Relaxed structures from a DFT study of F on O's site in a stack of amorphous HfO2 between TiN(111) electrodes with 5.2 more O per nm²

They can include metastable forms and reference structures, such as a clean host or a free molecule. Learned potentials proposed many of the starting structures, and made any amorphous part.

A periodic cell (FHf53N45O117Ti60), relaxed in r2SCAN:
276
Lattice="10.79 0 0 0.415 10.782 0 -0.3295 0.1799 26.0816" pbc="T T T"
Ti 8.003 1.786 0.04
Ti 8.875 4.656 0.005
Ti 7.576 9.755 0.043
Ti 5.871 3.957 0.074
Ti 6.671 6.797 0.055
Ti 4.708 8.981 0.059
N 8.434 0.12 1.135
N 0.508 0.83 1.125
N 3.386 1.54 1.11
N 6.308 2.255 1.122
N 9.218 3.001 1.148
N 1.322 3.719 1.087
N 4.201 4.449 1.092
N 7.162 5.13 1.13
N 10.056 5.874 1.129
N 2.177 6.6 1.084
N 7.964 8.027 1.123
N 10.875 8.731 1.083
N 2.996 9.495 1.087
N 5.062 7.313 1.171
N 5.925 10.202 1.156
Ti 6.727 0.609 2.334
Ti 9.641 1.311 2.302
Ti 1.737 2.034 2.306
Ti 4.65 2.752 2.306
Ti 7.548 3.469 2.322
Ti 10.463 4.206 2.311
Ti 2.579 4.92 2.28
Ti 5.461 5.632 2.317
Ti 8.392 6.342 2.313
Ti 0.5 7.079 2.275
Ti 3.412 7.786 2.297
Ti 6.327 8.506 2.331
Ti 9.239 9.228 2.314
Ti 1.342 9.951 2.304
Ti 4.236 10.671 2.309
N 1.753 8.279 3.548
N 2.164 0.37 3.565
N 5.065 1.085 3.58
N 7.978 1.806 3.582
N 0.088 2.524 3.567
N 2.985 3.236 3.557
N 5.896 3.951 3.572
N 8.813 4.669 3.581
N 0.914 5.392 3.556
N 3.816 6.118 3.557
N 6.737 6.828 3.572
N 9.636 7.552 3.561
N 4.653 9.007 3.572
N 7.572 9.706 3.58
N 10.476 10.429 3.571
Ti 8.398 0.138 4.843
Ti 0.506 0.851 4.831
Ti 3.415 1.553 4.847
Ti 6.302 2.284 4.847
Ti 9.219 2.994 4.846
Ti 1.333 3.7 4.844
Ti 4.239 4.434 4.799
Ti 7.164 5.161 4.837
Ti 10.052 5.884 4.831
Ti 2.156 6.601 4.784
Ti 5.071 7.328 4.823
Ti 7.959 8.026 4.837
Ti 10.903 8.763 4.83
Ti 5.901 10.202 4.841
Ti 2.999 9.488 4.854
N 6.738 0.612 6.009
N 9.623 1.336 6.034
N 1.745 2.082 6.03
N 4.645 2.747 6.032
N 7.555 3.492 6.041
N 2.554 4.911 5.964
N 5.503 5.656 5.981
N 8.387 6.337 6.025
N 0.49 7.081 5.965
N 3.422 7.825 6.011
N 6.36 8.5 6.042
N 9.241 9.245 6.002
N 10.465 4.196 6.073
N 1.335 9.917 6.065
N 4.224 10.678 6.093
Ti 3.797 6.084 7.028
Ti 2.075 0.45 7.113
Ti 5.843 3.994 7.143
Ti 0.939 5.471 7.145
Ti 9.624 7.545 7.066
Ti 1.748 8.134 7.125
Ti 4.788 8.989 7.129
Ti 5.137 1.066 7.184
Ti 7.936 1.814 7.177
Ti 0.066 2.476 7.207
Ti 3.024 3.313 7.156
Ti 8.79 4.694 7.22
Ti 6.738 6.772 7.195
Ti 7.618 9.764 7.151
Ti 10.45 10.467 7.155
O 5.028 7.297 8.318
O 3.384 1.54 8.378
O 6.308 2.408 8.388
O 1.353 3.789 8.356
O 4.184 4.591 8.389
O 10.018 5.993 8.402
F 2.816 9.491 8.443
O 6.047 10.053 8.442
O 8.411 0.196 8.454
O 9.157 2.882 8.459
O 7.118 5.026 8.451
O 2.318 6.511 8.481
O 10.955 8.716 8.507
O 0.461 0.804 8.596
O 8.103 8.162 8.61
Hf 4.014 6.419 9.803
Hf 9.857 7.501 9.872
Hf 9.508 1.406 9.99
Hf 6.819 3.647 10.04
Hf 1.159 9.976 9.998
Hf 7.073 9.288 10.145
Hf 1.161 4.412 10.223
Hf 3.577 1.301 10.276
O 10.717 2.961 10.601
O 5.379 5.134 10.73
O 7.653 1.869 10.758
O 5.072 2.56 10.841
O 0.298 6.158 10.757
O 2.985 10.467 10.846
O 3.058 7.788 10.942
O 5.689 8.041 10.892
O 5.522 10.749 10.869
O 2.444 2.805 11.136
O 8.182 4.93 11.167
O 8.391 7.814 11.24
O 0.36 8.592 11.195
O 2.739 5.344 11.3
O 0.175 0.583 11.578
Hf 4.346 9.199 11.938
O 7.797 10.19 11.915
Hf 6.248 1.235 12.173
Hf 4.115 3.95 12.155
Hf 6.697 5.939 12.194
Hf 1.479 7.05 12.176
Hf 0.774 2.507 12.556
O 9.432 2.403 12.728
O 0.335 4.487 12.661
Hf 9.076 4.376 12.999
O 2.445 8.865 13.022
Hf 8.772 8.771 13.1
O 2.27 1.031 13.219
O 5.164 5.193 13.368
Hf 1.187 10.441 13.437
O 5.263 10.543 13.37
O 4.783 2.411 13.453
O 10.562 7.648 13.476
O 4.789 7.93 13.537
O 7.419 7.296 13.585
O 2.627 3.739 13.781
O 9.957 10.355 13.788
O 6.965 1.352 14.144
O 2.026 6.52 14.185
Hf 6.3 3.667 14.413
Hf 9.067 1.446 14.535
O 0.291 1.564 14.48
O 8.393 3.398 14.731
Hf 3.156 1.993 14.786
O 9.418 5.571 14.775
Hf 3.259 8.166 14.861
O 7.739 9.468 14.901
Hf 6.1 10.761 15.129
Hf 6.196 7.352 15.188
O 2.026 9.836 15.243
Hf 0.112 6.732 15.362
Hf 2.882 4.923 15.541
O 6.674 5.441 15.627
O 4.615 3.808 15.685
O 4.252 6.581 15.704
O 5.09 9.049 15.822
O 4.227 0.949 16.124
O 10.258 8.531 16.137
O 1.004 5.08 16.299
O 2.336 2.816 16.405
Hf 8.531 4.624 16.436
O 8.731 0.991 16.534
O 1.862 7.472 16.541
O 6.98 3.174 16.739
Hf 8.691 9.679 16.85
O 7.239 8.048 16.966
Hf 1.235 9.382 17.048
O 9.894 3.327 17.304
O 6.855 10.72 17.276
O 9.777 6.098 17.38
Hf 5.471 4.656 17.523
O 3.389 5.076 17.591
O 1.573 0.449 17.677
O 3.369 9.016 17.757
O 10.426 10.298 17.925
O 7.364 5.335 17.967
Hf 5.433 9.179 17.973
Hf 10.52 1.511 18.075
Hf 3.162 1.849 18.128
Hf 7.133 1.793 18.23
Hf 3.043 6.98 18.233
O 5.145 2.74 18.288
Hf 0.403 4.704 18.277
O 5.115 7.072 18.275
Hf 8.263 7.022 18.574
O 8.583 9.097 18.842
O 1.068 2.816 19.004
O 1.198 8.662 19.025
O 4.551 10.828 19
O 8.977 1.607 19.343
O 1.595 5.968 19.379
Hf 2.649 10.127 19.573
O 7.228 3.365 19.734
O 5.113 5.008 19.751
O 6.253 1.082 19.918
O 9.839 4.656 19.862
O 5.951 8.832 19.933
O 3.385 2.726 20.005
Hf 10.273 9.432 19.956
O 0.474 0.341 20.08
O 3.429 7.813 20.148
O 7.482 6.585 20.32
Hf 5.322 3.051 20.451
Hf 5.368 6.831 20.552
Hf 1.76 1.916 20.903
Hf 8.855 3.13 20.863
Hf 5.56 10.591 20.991
Hf 9.465 6.331 21.168
O 0.057 7.848 21.202
Hf 1.921 6.812 21.254
O 3.206 10.828 21.5
O -0.097 2.615 21.859
O 4.913 1.597 22.022
O 3.645 6.042 21.978
O 10.061 10.209 22.006
O 8.498 4.716 22.181
O 0.591 5.523 22.164
O 7.297 10.237 22.209
O 7.746 2.104 22.361
O 2.487 3.331 22.434
O 5.606 4.066 22.403
O 6.207 6.832 22.464
O 5.032 9.144 22.487
O 8.836 7.657 22.619
O 1.874 8.425 22.551
Hf 8.443 0.433 23.226
Hf 7.028 8.515 23.2
Hf 10.691 8.59 23.247
Hf 0.666 3.808 23.331
Hf 3.758 4.639 23.372
Hf 7.074 5.287 23.439
Hf 3.322 9.551 23.354
Hf 5.945 2.273 23.545
O 8.89 9.458 24.507
O 2.183 5.023 24.642
O 0.964 9.974 24.605
O 6.584 0.722 24.692
O 4.352 2.972 24.711
O 7.144 3.64 24.743
O 5.157 5.643 24.704
O 9.293 1.44 24.795
O 1.308 2.334 24.772
O 10.134 4.347 24.802
O 7.928 6.512 24.813
O 0.133 7.289 24.79
O 3.219 8.08 24.816
O 3.89 10.836 24.807
O 6.08 8.676 24.94
Ti 1.781 0.596 25.992
Ti 0.566 5.614 26.035
Ti 3.525 6.373 26.038
Ti 1.443 8.464 26.048
Ti 4.706 1.234 26.067
Ti 10.52 2.659 26.067
Ti 2.644 3.362 26.061
Ti 9.275 7.67 26.067
Ti 10.21 10.6 26.051

A periodic cell (FHf53N45O117Ti60), relaxed in r2SCAN:
276
Lattice="10.79 0 0 0.415 10.782 0 -0.3295 0.1799 26.0816" pbc="T T T"
Ti 8.075 1.803 0.024
Ti 6.754 6.81 0.038
Ti 4.776 8.987 0.032
Ti 7.653 9.754 0.02
Ti 5.941 3.961 0.056
N 8.504 0.127 1.109
N 0.583 0.833 1.1
N 3.459 1.542 1.094
N 6.379 2.258 1.102
N 9.291 3.007 1.128
N 1.397 3.726 1.068
N 4.276 4.453 1.074
N 7.232 5.134 1.117
N 10.124 5.877 1.103
N 2.25 6.607 1.071
N 5.135 7.316 1.148
N 8.035 8.035 1.105
N 10.951 8.739 1.064
N 3.071 9.5 1.068
N 6.002 10.2 1.134
Ti 6.805 0.609 2.311
Ti 9.72 1.31 2.276
Ti 1.823 2.03 2.285
Ti 4.728 2.753 2.29
Ti 7.625 3.471 2.313
Ti 10.538 4.205 2.285
Ti 2.657 4.927 2.257
Ti 5.543 5.638 2.298
Ti 8.465 6.353 2.296
Ti 0.583 7.08 2.252
Ti 3.488 7.789 2.281
Ti 6.397 8.508 2.323
Ti 9.306 9.228 2.297
Ti 1.423 9.959 2.285
Ti 4.32 10.678 2.293
N 2.256 0.366 3.547
N 0.176 2.515 3.544
N 3.072 3.231 3.532
N 0.994 5.399 3.527
N 3.903 6.122 3.541
N 9.71 7.551 3.54
N 1.836 8.286 3.528
N 10.555 10.425 3.544
N 5.153 1.076 3.57
N 8.06 1.797 3.56
N 5.98 3.948 3.558
N 8.887 4.668 3.559
N 6.814 6.831 3.564
N 4.74 9.007 3.563
N 7.648 9.699 3.573
Ti 8.483 0.134 4.819
Ti 0.595 0.822 4.81
Ti 3.498 1.536 4.849
Ti 6.398 2.268 4.833
Ti 9.313 2.98 4.809
Ti 1.431 3.734 4.773
Ti 4.322 4.43 4.772
Ti 7.246 5.17 4.822
Ti 10.112 5.872 4.799
Ti 2.249 6.597 4.771
Ti 5.153 7.333 4.828
Ti 8.056 8.018 4.835
Ti 10.962 8.739 4.779
Ti 3.102 9.477 4.827
Ti 5.991 10.196 4.855
N 2.663 4.89 5.915
N 0.583 7.087 5.949
N 6.833 0.597 6.017
N 9.709 1.321 5.99
N 1.854 2.035 6.011
N 4.751 2.746 6.009
N 7.65 3.486 6.009
N 10.555 4.189 6.014
N 5.588 5.65 5.977
N 8.472 6.329 6.013
N 3.505 7.823 6.016
N 9.324 9.218 5.994
N 1.432 9.95 5.997
N 6.406 8.5 6.071
N 4.347 10.671 6.082
Ti 1.055 5.433 7.032
Ti 3.89 6.066 7.003
Ti 8.04 1.81 7.148
Ti 0.191 2.454 7.101
Ti 3.133 3.287 7.136
Ti 5.958 3.981 7.141
Ti 9.73 7.516 7.059
Ti 1.83 8.294 7.053
Ti 10.534 10.458 7.109
Ti 5.227 1.095 7.197
Ti 8.855 4.667 7.199
Ti 6.85 6.76 7.211
Ti 4.79 8.999 7.219
Ti 7.696 9.73 7.156
Ti 2.295 0.371 7.276
O 1.432 3.689 8.214
O 3.557 1.683 8.33
O 4.313 4.581 8.343
O 5.14 7.22 8.318
O 6.456 2.413 8.375
O 9.312 2.927 8.386
O 10.999 8.705 8.421
O 8.564 0.209 8.508
O 0.478 0.814 8.496
O 7.197 5 8.489
O 10.255 5.901 8.471
O 6.171 10.029 8.465
O 2.277 6.28 8.641
O 8.18 8.09 8.594
Hf 1.593 9.863 9.629
Hf 0.839 4.691 9.82
Hf 4.043 6.344 9.773
F 3.489 8.538 9.771
Hf 9.541 1.489 9.882
Hf 10.037 7.564 9.902
Hf 6.734 3.664 10.14
Hf 3.54 0.933 10.2
Hf 7.019 9.126 10.197
O -0.019 3.084 10.617
O 5.114 2.313 10.734
O 7.798 1.98 10.844
O 5.155 4.939 10.834
O 5.435 10.457 10.883
O 10.572 0.115 10.964
O 10.725 6.078 10.987
O 5.8 7.764 10.988
O 0.834 8.405 11.043
O 8.675 8.149 11.166
O 2.591 2.255 11.334
O 2.787 10.337 11.31
O 2.161 4.71 11.383
O 7.876 5.005 11.391
O 3.314 6.935 11.559
O 7.716 10.188 11.895
Hf 4.272 8.875 11.988
Hf 6.245 1.164 12.126
Hf 4.063 3.493 12.173
Hf 1.428 6.677 12.349
Hf 0.956 3.023 12.494
Hf 6.195 5.824 12.484
Hf 1.045 10.062 12.704
O 9.772 2.587 13.002
Hf 8.94 4.525 13.125
O 0.21 4.87 13.118
O 2.479 8.62 13.116
Hf 8.737 8.85 13.138
O 1.205 1.094 13.314
O 7.465 7.251 13.418
O 5.102 10.236 13.355
O 4.816 2.089 13.488
O 4.73 4.861 13.521
O 10.63 7.857 13.453
O 9.98 10.486 13.613
O 4.886 7.588 13.659
O 2.429 3.29 13.975
O 7.022 1.271 14.115
O 2.02 6.392 14.305
Hf 6.159 3.534 14.54
Hf 9.106 1.475 14.586
O 8.31 3.435 14.767
O 9.2 5.785 14.832
O 7.619 9.417 14.864
Hf 5.389 0.162 15.037
Hf 3.263 8.112 14.976
Hf 6.397 7.564 15.142
Hf 2.069 1.402 15.189
O 2.164 9.992 15.177
Hf 10.848 6.783 15.373
Hf 2.83 4.71 15.559
O 6.552 5.609 15.594
O 0.025 1.33 15.735
O 5.062 9.066 15.776
O 4.609 3.846 15.877
O 3.867 0.963 16.023
O 3.988 6.551 16.047
O 10.133 8.662 16.051
O 0.948 5.175 16.314
Hf 8.424 4.757 16.461
O 1.696 7.644 16.474
O 8.409 1.082 16.563
O 2.12 2.872 16.56
O 6.905 3.326 16.764
Hf 8.58 9.796 16.849
Hf 1.126 9.546 16.887
O 7.183 8.162 17.043
O 6.656 10.792 17.179
O 9.807 3.494 17.3
O 9.742 6.213 17.395
Hf 5.361 4.829 17.545
O 1.606 0.508 17.667
O 3.199 4.963 17.74
O 3.347 9.043 17.668
Hf 10.507 1.647 17.832
Hf 5.376 9.231 17.924
O 10.36 10.447 17.864
O 7.293 5.478 17.974
Hf 2.971 6.995 18.1
Hf 7.09 1.865 18.173
Hf 3.128 1.967 18.21
O 5.106 2.801 18.324
Hf 0.436 4.736 18.26
O 5.045 7.055 18.316
Hf 8.246 7.13 18.588
O 8.567 9.212 18.842
O 1.126 8.771 18.868
O 1.015 2.832 19.02
O 4.527 10.874 18.984
O 8.988 1.703 19.238
O 1.5 6.101 19.355
Hf 2.631 10.132 19.495
O 7.221 3.425 19.728
O 5.103 5.046 19.806
O 6.267 1.105 19.891
O 9.847 4.716 19.854
O 5.936 8.869 19.885
Hf 10.296 9.537 19.898
O 3.358 2.776 20.088
O 3.36 7.888 20.085
O 0.511 0.301 20.15
O 7.49 6.665 20.339
Hf 5.327 3.087 20.432
Hf 5.324 6.892 20.531
Hf 8.885 3.145 20.765
Hf 1.743 1.888 20.911
Hf 5.558 10.622 20.938
Hf 9.479 6.373 21.137
O 0.074 7.917 21.149
Hf 1.919 6.862 21.214
O 3.257 10.822 21.473
O -0.096 2.634 21.86
O 4.939 1.618 22.011
O 3.654 6.102 21.961
O 10.082 10.247 22.019
O 8.541 4.744 22.154
O 0.607 5.569 22.165
O 7.31 10.269 22.207
O 7.778 2.132 22.338
O 5.633 4.089 22.419
O 5.058 9.127 22.439
O 2.504 3.38 22.456
O 6.22 6.833 22.462
O 8.873 7.682 22.629
O 1.891 8.445 22.555
Hf 7.045 8.527 23.149
Hf 8.465 0.467 23.209
Hf 10.715 8.622 23.216
Hf 0.682 3.84 23.278
Hf 3.789 4.689 23.339
Hf 3.361 9.571 23.307
Hf 7.128 5.298 23.396
Hf 5.98 2.29 23.508
O 8.954 9.488 24.521
O 1.028 9.994 24.612
O 6.628 0.763 24.696
O 4.41 2.988 24.702
O 7.198 3.658 24.73
O 2.261 5.057 24.663
O 5.197 5.656 24.716
O 9.35 1.452 24.787
O 1.369 2.356 24.763
O 10.205 4.36 24.81
O 7.99 6.492 24.807
O 0.192 7.315 24.777
O 3.28 8.093 24.801
O 3.958 10.833 24.781
O 6.15 8.689 24.916
Ti 1.855 0.601 25.967
Ti -0.193 2.664 26.048
Ti 2.709 3.364 26.04
Ti 0.641 5.634 26.013
Ti 3.584 6.383 26.025
Ti 9.342 7.681 26.038
Ti 1.519 8.464 26.021
Ti 10.274 10.603 26.028
Ti 4.766 1.233 26.055
Ti 8.599 4.845 26.072

A periodic cell (FHf53N45O117Ti60), relaxed in r2SCAN:
276
Lattice="10.79 0 0 0.415 10.782 0 -0.3295 0.1799 26.0816" pbc="T T T"
Ti 8.076 1.814 0.022
Ti 6.75 6.818 0.039
Ti 4.776 8.994 0.033
Ti 7.65 9.757 0.021
Ti 5.94 3.97 0.056
N 8.501 0.135 1.105
N 0.58 0.841 1.097
N 3.458 1.55 1.093
N 6.376 2.266 1.099
N 9.289 3.018 1.127
N 1.394 3.736 1.066
N 4.272 4.462 1.073
N 7.231 5.146 1.117
N 10.123 5.888 1.105
N 2.248 6.615 1.071
N 5.131 7.323 1.149
N 8.032 8.041 1.105
N 10.949 8.747 1.065
N 3.068 9.507 1.066
N 6 10.209 1.132
Ti 6.803 0.618 2.307
Ti 9.717 1.319 2.273
Ti 1.819 2.04 2.277
Ti 4.725 2.763 2.287
Ti 7.622 3.48 2.307
Ti 10.534 4.216 2.284
Ti 2.653 4.938 2.259
Ti 5.54 5.645 2.296
Ti 8.465 6.365 2.301
Ti 0.584 7.089 2.253
Ti 3.485 7.795 2.284
Ti 6.394 8.515 2.32
Ti 9.303 9.237 2.296
Ti 1.421 9.968 2.283
Ti 4.316 10.685 2.288
N 2.253 0.375 3.539
N 0.171 2.525 3.539
N 3.069 3.242 3.528
N 0.99 5.415 3.531
N 3.897 6.133 3.545
N 9.709 7.562 3.545
N 1.834 8.295 3.534
N 10.552 10.432 3.541
N 5.15 1.085 3.564
N 8.056 1.806 3.553
N 5.977 3.958 3.557
N 8.884 4.683 3.558
N 6.809 6.842 3.565
N 4.735 9.015 3.562
N 7.643 9.708 3.568
Ti 8.473 0.143 4.815
Ti 0.592 0.828 4.797
Ti 3.495 1.547 4.835
Ti 6.395 2.275 4.825
Ti 9.302 3 4.799
Ti 1.427 3.75 4.765
Ti 4.314 4.447 4.771
Ti 7.243 5.182 4.821
Ti 10.111 5.884 4.805
Ti 2.241 6.61 4.792
Ti 5.148 7.342 4.828
Ti 8.05 8.031 4.84
Ti 10.952 8.748 4.779
Ti 3.095 9.488 4.822
Ti 5.991 10.207 4.845
N 2.653 4.893 5.915
N 6.827 0.607 6.005
N 9.699 1.329 5.977
N 1.84 2.049 5.991
N 4.746 2.755 6.001
N 7.652 3.496 6.005
N 10.546 4.201 6.003
N 5.582 5.66 5.978
N 8.465 6.342 6.009
N 0.608 7.129 5.999
N 3.505 7.828 6.029
N 9.315 9.229 5.995
N 1.427 9.969 5.975
N 6.403 8.511 6.073
N 4.343 10.69 6.069
Ti 1.041 5.409 7.039
Ti 3.883 6.048 7.009
Ti 8.028 1.814 7.142
Ti 0.172 2.465 7.085
Ti 3.121 3.289 7.129
Ti 5.964 3.98 7.131
Ti 9.715 7.527 7.061
Ti 1.872 8.387 7.106
Ti 10.53 10.462 7.105
Ti 5.228 1.101 7.188
Ti 8.851 4.69 7.2
Ti 6.841 6.765 7.215
Ti 4.792 9.016 7.193
Ti 7.691 9.752 7.158
Ti 2.275 0.402 7.251
O 1.387 3.631 8.202
O 3.555 1.688 8.317
O 4.362 4.545 8.329
O 5.093 7.242 8.338
O 6.455 2.414 8.375
O 9.294 2.953 8.375
O 10.937 8.737 8.438
O 8.561 0.231 8.503
O 0.443 0.873 8.473
O 7.191 5.009 8.492
O 10.245 5.908 8.476
O 6.156 10.048 8.47
O 8.166 8.101 8.595
O 2.278 5.986 8.728
F 2.808 8.326 9.078
Hf 1.512 9.927 9.603
Hf 0.929 4.711 9.821
Hf 4.044 6.287 9.761
Hf 9.551 1.546 9.874
Hf 10.009 7.558 9.906
Hf 6.729 3.659 10.13
Hf 3.556 0.914 10.173
Hf 7.017 9.137 10.19
O 0.006 3.099 10.621
O 5.118 2.312 10.737
O 7.8 1.99 10.849
O 5.16 4.941 10.851
O 5.458 10.472 10.908
O 10.62 0.21 10.977
O 10.791 6.095 10.97
O 5.74 7.813 10.952
O 0.719 8.487 11.093
O 8.622 8.091 11.175
O 2.854 10.201 11.19
O 2.599 2.216 11.322
O 2.234 4.719 11.435
O 7.893 4.986 11.402
O 3.227 7.134 11.378
O 7.736 10.182 11.898
Hf 6.258 1.166 12.134
Hf 4.327 8.902 12.065
Hf 4.062 3.482 12.179
Hf 1.429 6.718 12.351
Hf 0.969 2.994 12.485
Hf 6.237 5.776 12.505
Hf 1.02 10.045 12.687
O 9.796 2.552 13.014
Hf 8.971 4.492 13.131
O 0.217 4.849 13.095
O 2.476 8.639 13.145
Hf 8.728 8.826 13.137
O 1.253 1.052 13.302
O 7.454 7.233 13.435
O 5.12 10.256 13.392
O 4.829 2.085 13.496
O 4.735 4.853 13.526
O 10.624 7.822 13.469
O 9.99 10.457 13.613
O 4.871 7.583 13.662
O 2.437 3.268 13.976
O 7.032 1.261 14.123
O 2.034 6.383 14.296
Hf 6.169 3.517 14.547
Hf 9.114 1.454 14.597
O 8.326 3.41 14.771
O 9.215 5.757 14.83
O 7.627 9.4 14.867
Hf 3.258 8.11 15.002
Hf 5.413 0.166 15.078
Hf 2.082 1.381 15.193
Hf 6.386 7.546 15.16
O 2.193 9.985 15.223
Hf 0.062 6.767 15.384
Hf 2.839 4.695 15.555
O 6.562 5.591 15.59
O 0.037 1.313 15.734
O 5.068 9.062 15.786
O 4.617 3.833 15.88
O 3.881 0.963 16.046
O 4.011 6.544 16.049
O 10.143 8.649 16.062
O 0.96 5.159 16.312
Hf 8.434 4.74 16.462
O 1.703 7.625 16.484
O 8.416 1.065 16.567
O 2.127 2.858 16.56
O 6.913 3.309 16.764
Hf 1.133 9.53 16.907
Hf 8.589 9.779 16.857
O 7.189 8.147 17.046
O 6.664 10.778 17.187
O 9.818 3.48 17.301
O 9.751 6.2 17.39
Hf 5.369 4.813 17.55
O 1.61 0.498 17.681
O 3.207 4.952 17.737
O 3.353 9.028 17.678
Hf 10.518 1.636 17.838
Hf 5.381 9.217 17.937
O 10.364 10.437 17.873
O 7.301 5.464 17.972
Hf 2.984 6.98 18.11
Hf 7.102 1.857 18.186
Hf 3.135 1.957 18.213
O 5.115 2.792 18.327
Hf 0.445 4.727 18.262
O 5.057 7.047 18.321
Hf 8.254 7.115 18.593
O 8.568 9.2 18.846
O 1.132 8.763 18.882
O 1.022 2.825 19.022
O 4.532 10.864 18.99
O 8.997 1.698 19.242
O 1.509 6.09 19.358
Hf 2.635 10.127 19.506
O 7.228 3.417 19.727
O 5.105 5.037 19.805
O 6.273 1.097 19.895
O 9.852 4.711 19.852
O 5.941 8.861 19.896
Hf 10.295 9.531 19.907
O 3.365 2.77 20.089
O 3.369 7.878 20.088
O 0.516 0.297 20.157
O 7.492 6.65 20.339
Hf 5.333 3.082 20.437
Hf 5.33 6.882 20.536
Hf 8.891 3.144 20.77
Hf 1.749 1.886 20.916
Hf 5.562 10.617 20.946
Hf 9.486 6.371 21.14
Hf 1.924 6.861 21.217
O 0.078 7.915 21.155
O 3.261 10.822 21.477
O -0.092 2.633 21.861
O 4.943 1.616 22.014
O 3.659 6.1 21.961
O 10.08 10.246 22.019
O 8.545 4.741 22.156
O 0.612 5.566 22.164
O 7.312 10.267 22.208
O 7.778 2.133 22.338
O 5.636 4.091 22.418
O 5.06 9.129 22.446
O 2.507 3.379 22.456
O 6.223 6.835 22.462
O 8.875 7.683 22.626
O 1.895 8.447 22.554
Hf 8.464 0.469 23.211
Hf 7.049 8.527 23.153
Hf 10.717 8.625 23.217
Hf 0.684 3.84 23.282
Hf 3.79 4.688 23.342
Hf 3.361 9.573 23.312
Hf 7.131 5.3 23.396
Hf 5.981 2.294 23.511
O 8.954 9.489 24.52
O 1.029 9.998 24.609
O 6.632 0.766 24.695
O 4.408 2.993 24.702
O 7.198 3.663 24.73
O 2.259 5.062 24.661
O 5.197 5.661 24.715
O 9.351 1.458 24.785
O 1.367 2.362 24.762
O 10.204 4.368 24.808
O 7.986 6.503 24.804
O 0.191 7.319 24.777
O 3.278 8.097 24.802
O 3.958 10.841 24.781
O 6.148 8.696 24.917
Ti 1.855 0.611 25.966
Ti -0.197 2.673 26.048
Ti 2.709 3.371 26.039
Ti 0.638 5.642 26.014
Ti 3.581 6.391 26.026
Ti 9.339 7.689 26.037
Ti 1.517 8.471 26.022
Ti 10.273 10.609 26.027
Ti 4.762 1.242 26.053
Ti 8.597 4.856 26.07
